Relaxed surfaces of K3BiO (P21/m)

Miller indices refer to the conventional cell with roughly a = 10.3 Å, b = 18.3 Å, c = 6.0 Å, beta = 123.5°. A slab's termination, or an adsorbate's site, needn't be the most stable one. Unless it was free, the lattice is the bulk crystal's, which may come from another functional.

A (001) slab (18 Bi, 54 K and 18 O atoms), relaxed in r2SCAN+rVV10:
90
Lattice="10.1878 0 0 0 18.3058 0 0 0 29.8886" pbc="T T F"
K 0.32 13.729 7.885
K 1.27 1.304 8.036
K 1.27 7.849 8.036
K 5.356 4.576 8.079
O 2.882 13.729 8.409
K 2.956 11.002 8.575
K 2.956 16.456 8.575
K 7.887 1.22 8.654
K 7.887 7.933 8.654
O 9.912 2.996 9.067
O 9.912 6.157 9.067
Bi 4.697 13.729 9.365
K 1.983 4.576 9.518
Bi 4.402 1.687 9.937
Bi 4.402 7.466 9.937
Bi 9.844 10.62 9.938
Bi 9.844 16.839 9.938
Bi 8.96 4.576 9.971
O 4.207 12.217 10.682
O 4.207 15.242 10.682
K 6.262 10.578 10.846
K 6.262 16.881 10.846
K 1.755 13.729 10.975
K 0.748 1.842 11.382
K 0.748 7.311 11.382
K 8.545 13.729 11.389
O 10.179 4.576 11.638
K 5.812 4.576 11.782
K 2.961 10.358 11.978
K 2.961 17.1 11.978
K 7.747 1.196 12.92
K 7.747 7.957 12.92
K 4.93 13.729 12.888
O 0.082 13.729 13.227
K 1.914 4.576 13.302
K 9.656 11.047 13.571
K 9.656 16.412 13.571
K 4.371 1.438 13.725
K 4.371 7.715 13.725
O 6.434 3.073 14.055
K 8.857 4.576 14.149
O 6.434 6.08 14.055
Bi 1.477 13.729 14.709
Bi 6.121 10.726 14.756
Bi 6.121 16.732 14.756
Bi 0.951 1.573 15.132
Bi 0.951 7.58 15.132
Bi 5.596 4.576 15.179
K 8.404 13.729 15.739
O 0.639 12.226 15.834
O 0.639 15.233 15.834
K 2.702 10.59 16.164
K 2.702 16.868 16.164
K 7.604 1.894 16.318
K 7.604 7.259 16.318
K 5.159 13.729 16.586
O 6.991 4.576 16.661
K 2.143 4.576 17
K 9.513 10.349 16.968
K 9.513 17.11 16.968
K 4.112 1.205 17.911
K 4.112 7.948 17.911
K 1.261 13.729 18.107
O 7.082 13.729 18.25
K 8.716 4.576 18.5
K 6.325 10.995 18.507
K 6.325 16.464 18.507
K 5.318 4.576 18.913
K 0.811 1.425 19.043
K 0.811 7.728 19.043
O 2.866 3.064 19.207
O 2.866 6.089 19.207
Bi 8.3 13.729 19.917
Bi 7.416 1.467 19.95
Bi 7.416 7.686 19.95
Bi 2.67 10.84 19.951
Bi 2.67 16.619 19.951
K 5.089 13.729 20.37
Bi 2.375 4.576 20.524
O 7.349 12.148 20.821
O 7.349 15.31 20.821
K 9.374 10.373 21.235
K 9.374 17.086 21.235
K 4.117 1.85 21.313
K 4.117 7.303 21.313
O 4.191 4.576 21.48
K 1.717 13.729 21.809
K 5.803 10.457 21.852
K 5.803 17.002 21.852
K 6.752 4.576 22.004

A (001) slab (18 Bi, 54 K and 18 O atoms), relaxed in r2SCAN+rVV10 with the first 54 atoms held:
90
Lattice="10.1878 0 0 0 18.3058 0 0 0 32.2115" pbc="T T F"
K 1.45 13.729 12.022
O 3.886 12.221 12.06
O 3.886 15.238 12.06
K 0.818 1.898 12.33
K 0.818 7.255 12.33
K 5.986 10.556 12.327
K 5.986 16.902 12.327
O 0.134 4.576 12.695
K 5.742 4.576 12.828
K 8.316 13.729 12.935
K 2.59 10.311 13.175
K 2.59 17.148 13.175
K 7.809 1.158 13.989
K 7.809 7.995 13.989
K 2.083 4.576 14.229
K 4.656 13.729 14.336
O 0.077 13.729 14.469
K 4.413 1.403 14.837
K 4.413 7.749 14.837
K 9.58 11.051 14.834
K 9.58 16.408 14.834
O 6.513 3.068 15.104
K 8.949 4.576 15.142
O 6.513 6.085 15.104
Bi 1.412 13.729 16.004
Bi 0.959 1.568 16.12
Bi 0.959 7.585 16.12
Bi 6.114 10.721 16.091
Bi 6.114 16.738 16.091
Bi 5.66 4.576 16.208
O 0.56 12.221 17.107
K 8.312 13.729 17.069
O 0.56 15.238 17.107
K 7.68 1.898 17.378
K 7.68 7.255 17.378
K 2.66 10.556 17.375
K 2.66 16.902 17.375
O 6.996 4.576 17.742
K 2.417 4.576 17.875
K 4.99 13.729 17.983
K 9.452 10.311 18.222
K 9.452 17.148 18.222
K 4.483 1.158 19.037
K 4.483 7.995 19.037
K 8.945 4.576 19.276
K 1.33 13.729 19.384
O 6.939 13.729 19.517
K 1.087 1.403 19.884
K 1.087 7.749 19.884
K 6.255 11.051 19.881
K 6.255 16.408 19.881
O 3.187 3.068 20.152
K 5.623 4.576 20.19
O 3.187 6.085 20.152
K 9.667 4.576 7.896
K 0.098 13.729 9.087
K 1.065 1.085 9.197
K 1.065 8.068 9.197
O 2.766 13.729 9.668
K 7.501 1.217 9.808
K 7.501 7.936 9.808
K 2.844 11.033 9.83
K 2.844 16.425 9.83
O 9.783 3.068 9.939
O 9.783 6.085 9.939
K 2.441 4.576 10.383
Bi 4.498 13.729 10.792
Bi 8.985 4.576 11.134
Bi 9.56 10.605 11.137
Bi 9.56 16.854 11.137
Bi 4.213 1.573 11.17
Bi 4.213 7.58 11.17
Bi 2.86 10.726 21.041
Bi 2.86 16.733 21.041
Bi 7.7 1.452 21.074
Bi 7.7 7.701 21.074
Bi 8.276 13.729 21.078
Bi 2.575 4.576 21.419
K 4.631 13.729 21.829
O 7.478 12.221 22.272
O 7.478 15.238 22.272
K 4.228 1.881 22.381
K 4.228 7.272 22.381
K 9.759 10.37 22.403
K 9.759 17.089 22.403
O 4.306 4.576 22.544
K 6.008 10.238 23.015
K 6.008 17.221 23.015
K 6.975 4.576 23.125
K 7.593 13.729 24.316

A (20-1) slab (18 Bi, 54 K and 18 O atoms), relaxed in r2SCAN+rVV10 with the first 34 atoms held:
90
Lattice="10.6966 0 0 0 18.3058 0 0 0 29.8316" pbc="T T F"
K 0.585 10.311 12.437
K 0.585 17.148 12.437
K 6.743 1.158 12.587
K 6.743 7.995 12.587
K 9.817 13.729 13.131
K 1.412 4.576 13.263
K 9.899 1.898 13.829
K 9.899 7.255 13.829
K 4.572 10.556 13.759
K 4.572 16.902 13.759
O 7.367 3.068 14.179
K 4.964 4.576 14.154
O 7.367 6.085 14.179
Bi 2.866 13.729 14.483
O 10.017 4.576 14.596
Bi 2.826 1.568 14.949
Bi 2.826 7.585 14.949
Bi 8.167 10.721 14.882
Bi 8.167 16.738 14.882
O 0.976 13.729 15.236
Bi 8.127 4.576 15.349
O 3.625 12.221 15.652
K 6.029 13.729 15.678
O 3.625 15.238 15.652
K 1.094 11.051 16.002
K 1.094 16.408 16.002
K 6.42 1.403 16.073
K 6.42 7.749 16.073
K 9.581 13.729 16.568
K 1.176 4.576 16.701
K 4.249 10.311 17.244
K 4.249 17.148 17.244
K 10.407 1.158 17.395
K 10.407 7.995 17.395
K 2.926 1.209 8.146
K 2.926 7.944 8.146
K 8.912 4.576 8.456
K 5.861 13.729 8.62
K 6.496 1.835 8.969
K 6.496 7.318 8.969
K 0.861 10.639 8.982
K 0.861 16.82 8.982
K 1.718 4.576 9.211
O 3.993 3.017 9.471
O 3.993 6.136 9.471
O 6.702 4.576 9.602
Bi 9.805 13.729 9.626
Bi 10.136 1.63 10.128
Bi 10.136 7.522 10.128
Bi 4.403 10.683 10.145
Bi 4.403 16.776 10.145
O 7.918 13.729 10.387
Bi 4.864 4.576 10.48
O 10.577 12.216 10.787
K 2.33 13.729 10.773
O 10.577 15.242 10.787
K 8.068 10.963 10.9
K 8.068 16.495 10.9
K 2.906 1.479 11.427
K 2.906 7.674 11.427
K 8.365 4.576 11.881
K 6.047 13.729 12.013
K 4.946 4.576 17.819
K 2.628 13.729 17.951
K 8.087 10.632 18.404
K 8.087 16.827 18.404
K 2.924 1.81 18.932
K 2.924 7.342 18.932
O 0.416 3.064 19.044
O 0.416 6.089 19.044
K 8.662 4.576 19.059
O 3.075 4.576 19.444
Bi 6.129 13.729 19.352
Bi 6.59 1.53 19.687
Bi 6.59 7.623 19.687
Bi 0.856 10.783 19.704
Bi 0.856 16.675 19.704
Bi 1.188 4.576 20.205
O 4.291 13.729 20.23
O 7 12.17 20.361
O 7 15.289 20.361
K 9.275 13.729 20.621
K 10.131 1.486 20.849
K 10.131 7.667 20.849
K 4.497 10.988 20.862
K 4.497 16.47 20.862
K 5.132 4.576 21.212
K 2.081 13.729 21.376
K 8.066 10.362 21.685
K 8.066 17.097 21.685

A (21-1) slab (18 Bi, 54 K and 18 O atoms), relaxed in r2SCAN+rVV10 with the first 42 atoms held:
90
Lattice="10.6966 0 0 -3.6642 18.9266 0 0 0 31.0348" pbc="T T F"
K 9.789 1.674 12.343
Bi 0.799 4.927 12.449
K 7.94 11.115 12.43
K 2.488 14.343 12.629
Bi 6.194 7.938 12.827
K 3.953 17.826 12.825
K 3.079 1.101 13.56
Bi 0.838 10.988 13.558
K 4.544 4.584 13.756
Bi 6.234 14 13.936
K -0.908 7.812 13.955
K -2.756 17.253 14.042
K 4.462 11.023 14.726
O 6.993 12.244 14.684
O 4.344 13.808 14.665
K 6.235 1.501 14.949
K 8.445 4.236 15.081
K -1.3 13.696 15.092
Bi 0.838 16.808 15.087
K 3.079 7.714 15.296
O 6.993 15.162 15.45
O 3.703 2.544 15.585
K 7.618 9.992 15.738
Bi 9.858 0.897 15.948
K 1.3 4.009 15.943
K 2.252 13.47 15.953
K 4.462 16.204 16.086
K 6.235 6.682 16.309
O 6.353 3.897 16.37
O 3.703 5.462 16.351
K 2.756 0.453 16.993
Bi 4.463 3.706 17.099
K 0.908 9.893 17.08
K 6.152 13.122 17.279
Bi -0.838 6.717 17.477
K -3.079 16.605 17.475
Bi 4.503 9.767 18.208
K 3.079 18.806 18.209
K 8.208 3.362 18.406
K 2.756 6.591 18.605
Bi -0.799 12.778 18.586
K 0.908 16.031 18.692
K 4.903 12.686 7.629
K -1.383 15.515 8.321
K 9.786 2.397 9.128
Bi 2.541 15.17 9.196
Bi 7.845 12.369 9.28
K 4.248 18.353 9.369
O 3.348 13.345 9.727
K 0.714 12.284 10.046
O 0.701 14.991 10.058
K 2.585 2.663 10.313
K 5.795 15.107 10.428
K 4.873 5.502 10.52
K -1.474 8.675 10.536
Bi -2.878 18.154 10.471
O 3.359 16.304 10.718
K 4.573 11.301 10.926
O 0.071 3.7 10.977
K 0.813 17.626 11.112
Bi 6.3 2.154 11.242
K 8.409 5.209 11.167
K -1.233 14.801 11.641
K 2.341 7.925 11.704
O 2.713 5.139 11.766
O -0.045 6.68 11.757
K 8.356 9.781 19.331
O 0.045 11.025 19.278
O 7.984 12.567 19.269
K 1.233 2.905 19.394
Bi 4.396 15.552 19.792
K 9.884 0.079 19.923
K 2.288 12.496 19.868
K 6.124 6.405 20.109
O -0.071 14.006 20.057
O 7.337 1.401 20.317
K 1.474 9.03 20.499
K 5.824 12.204 20.515
K 4.901 2.598 20.607
Bi -0.786 18.478 20.564
K -2.585 15.043 20.722
O 9.995 2.715 20.977
K -0.714 5.422 20.989
O 7.349 4.36 21.308
K 2.785 18.279 21.665
Bi 8.156 2.536 21.839
Bi 2.852 5.336 21.754
K 0.911 15.308 21.906
K 1.383 2.191 22.713
K 5.794 5.02 23.406
